Relaxed structures from a DFT study of the aqueous equilibrium [TeO2(OH)(H2O)]⁻ ⇌ [TeO2(OH)2]²⁻ + H⁺

They can include metastable forms and fragments. Learned potentials proposed many of the starting structures.

A dissolved species (3 O and 1 Te atoms, charge -2, singlet), relaxed in B3LYP-D4 in a continuum of water:
4
pbc="F F F"
Te -0.32 0.164 0.547
O 1.224 -0.933 0.737
O 0.382 1.581 -0.513
O -1.286 -0.812 -0.771

A dissolved species (2 H, 4 O and 1 Te atoms, charge -2, singlet), relaxed in B3LYP-D4 in a continuum of water:
7
pbc="F F F"
Te -0.349 0.437 -0.114
O -0.189 -0.586 1.468
O 0.953 -0.368 -1.224
O 1.128 1.881 0.629
O -1.892 -0.927 -0.877
H 1.924 1.405 0.918
H -1.574 -1.842 -0.801

A dissolved species (4 H, 5 O and 1 Te atoms, charge -2, singlet), relaxed in B3LYP-D4 in a continuum of water:
10
pbc="F F F"
Te 0.59 0.006 0.106
O 0.191 -0.696 2.137
O -1.263 -0.024 -0.223
O 0.889 0.71 -1.944
O 0.698 -2.065 -0.59
O 0.387 2.075 0.783
H -0.545 2.332 0.699
H 0.018 0.799 -2.363
H -0.196 -2.346 -0.844
H -0.77 -0.792 2.241

A dissolved species with 12 outer waters (24 H, 15 O and 1 Te atoms, charge -2, singlet), relaxed in B3LYP-D4 in a continuum of water:
40
pbc="F F F"
Te -1.369 -1.562 0.689
O 0.431 -2.01 0.246
O -1.254 0.336 0.572
O -2.191 -1.945 -0.978
O 1.274 -4.53 0.461
H 2.055 -4.468 1.029
H 0.937 -3.591 0.395
O -0.763 3.458 -1.404
H -1.593 2.92 -1.362
H -0.062 2.775 -1.268
O -0.773 4.455 1.146
H 0.041 4.968 1.261
H -0.752 4.153 0.2
O -2.879 1.724 -1.049
H -2.9 1.125 -1.829
H -2.333 1.2 -0.397
O -2.612 -0.279 -2.973
H -2.437 -0.92 -2.217
H -3.418 -0.606 -3.399
O 1.937 1.348 2.901
H 2.088 1.331 3.857
H 0.983 1.618 2.796
O 1.833 -0.976 -1.786
H 2.726 -0.978 -1.378
H 1.258 -1.391 -1.083
O 4.21 -0.961 -0.225
H 3.618 -0.995 0.574
H 4.597 -0.073 -0.211
O 0.903 1.416 -0.637
H 1.286 0.683 -1.168
H 0.134 0.984 -0.173
O 2.441 -1.174 1.823
H 1.645 -1.448 1.288
H 2.224 -0.287 2.192
O -0.66 2.021 2.543
H -0.693 2.89 2.081
H -0.917 1.354 1.845
O -2.748 -4.491 -1.51
H -3.713 -4.541 -1.566
H -2.554 -3.533 -1.288

A dissolved species with 12 outer waters (24 H, 15 O and 1 Te atoms, charge -2, singlet), relaxed in B3LYP-D4 in a continuum of water:
40
pbc="F F F"
Te -0.28 0.287 1.551
O 1.373 -0.65 1.682
O 0.213 1.658 0.324
O -1.205 -0.866 0.349
O -0.629 1.839 -2.186
H -0.286 1.753 -1.247
H -0.736 2.792 -2.324
O 3.842 0.431 1.476
H 2.923 0.065 1.585
H 4.193 -0.057 0.699
O -2.859 0.492 -1.225
H -2.272 -0.024 -0.596
H -2.203 1.021 -1.734
O -0.084 -1.774 -1.876
H -0.508 -1.412 -1.041
H -0.603 -2.562 -2.095
O 2.683 2.772 0.451
H 1.772 2.381 0.4
H 3.216 2.024 0.799
O -4.03 -1.757 -2.238
H -3.488 -2.104 -2.963
H -3.605 -0.897 -1.993
O 4.51 -1.069 -0.826
H 3.657 -1.568 -0.705
H 5.207 -1.731 -0.705
O 2.155 -2.284 -0.291
H 1.442 -2.196 -0.963
H 1.841 -1.694 0.452
O -3.095 -2.811 0.271
H -3.476 -2.56 -0.596
H -2.395 -2.127 0.416
O -0.832 4.079 0.842
H -0.067 4.637 1.042
H -0.445 3.175 0.675
O 1.88 -1.979 3.945
H 1.676 -1.471 3.109
H 2.773 -1.698 4.19
O -3.885 2.247 0.642
H -4.818 2.015 0.754
H -3.555 1.622 -0.049

A dissolved species with 12 outer waters (26 H, 16 O and 1 Te atoms, charge -2, singlet), relaxed in B3LYP-D4 in a continuum of water:
43
pbc="F F F"
Te -0.215 1.819 0.01
O -0.525 0.439 1.291
O 1.224 1.111 -0.998
O 1.182 2.758 1.322
O -1.639 0.811 -1.337
H 1.904 2.146 1.581
H -1.411 -0.13 -1.438
O -0.871 -2.232 -1.747
H -0.774 -3.136 -2.083
H -0.393 -2.22 -0.868
O 3.212 0.823 2.272
H 3.233 0.228 1.493
H 2.441 0.502 2.797
O 0.35 -1.981 0.62
H -0.04 -1.095 0.875
H 1.282 -1.74 0.418
O 0.851 0.108 3.523
H 0.327 0.265 2.68
H 0.785 -0.845 3.681
O -2.899 0.351 2.453
H -1.989 0.388 2.027
H -2.962 -0.537 2.834
O -4.011 0.436 -0.118
H -3.745 0.404 0.829
H -3.158 0.658 -0.585
O 2.788 -0.762 0.001
H 2.199 -0.029 -0.355
H 3.18 -1.164 -0.804
O -1.032 1.336 -3.942
H -1.341 1.251 -3.002
H -0.269 0.727 -3.945
O 1.005 -0.543 -3.047
H 0.342 -1.189 -2.719
H 1.057 0.119 -2.292
O -3.62 -2.236 -0.919
H -3.813 -1.317 -0.622
H -2.683 -2.208 -1.207
O -0.177 3.507 3.517
H 0.344 3.242 2.707
H -0.136 4.474 3.532
O 3.38 -1.815 -2.556
H 2.538 -1.362 -2.825
H 4.078 -1.363 -3.054

A dissolved species with 12 outer waters (26 H, 16 O and 1 Te atoms, charge -2, singlet), relaxed in B3LYP-D4 in a continuum of water:
43
pbc="F F F"
Te -0.439 0.454 -0.947
O -0.819 -0.416 0.697
O 1.13 -0.491 -1.465
O 0.907 1.882 0.171
O -1.669 -0.881 -2.019
H 1.779 1.459 0.264
H -1.509 -1.826 -1.795
O -4.215 -0.406 -1.242
H -4.702 -0.155 -2.04
H -3.286 -0.58 -1.555
O 1.073 -0.573 2.556
H 0.39 -0.551 1.822
H 1.08 0.356 2.858
O 2.324 0.496 -3.602
H 1.892 0.114 -2.778
H 3.211 0.763 -3.32
O 0.428 2.26 2.753
H 0.792 3.113 3.03
H 0.598 2.195 1.765
O -1.341 -3.647 -1.26
H -1.684 -3.392 -0.372
H -0.362 -3.549 -1.187
O -2.293 -2.558 1.1
H -1.744 -1.733 0.934
H -1.979 -2.898 1.951
O 0.982 4.03 -1.371
H 1.006 3.232 -0.76
H 1.855 4.44 -1.291
O 3.035 -0.382 0.479
H 2.381 -0.451 -0.264
H 2.474 -0.493 1.277
O 1.36 -3.106 -1.183
H 1.254 -2.112 -1.273
H 1.773 -3.232 -0.316
O -2.109 1.036 2.564
H -1.724 0.511 1.81
H -1.364 1.633 2.786
O 0.678 2.753 -3.843
H 1.275 1.973 -3.777
H 0.792 3.221 -2.985
O -1.212 -1.068 4.253
H -0.341 -1.076 3.804
H -1.676 -0.348 3.771
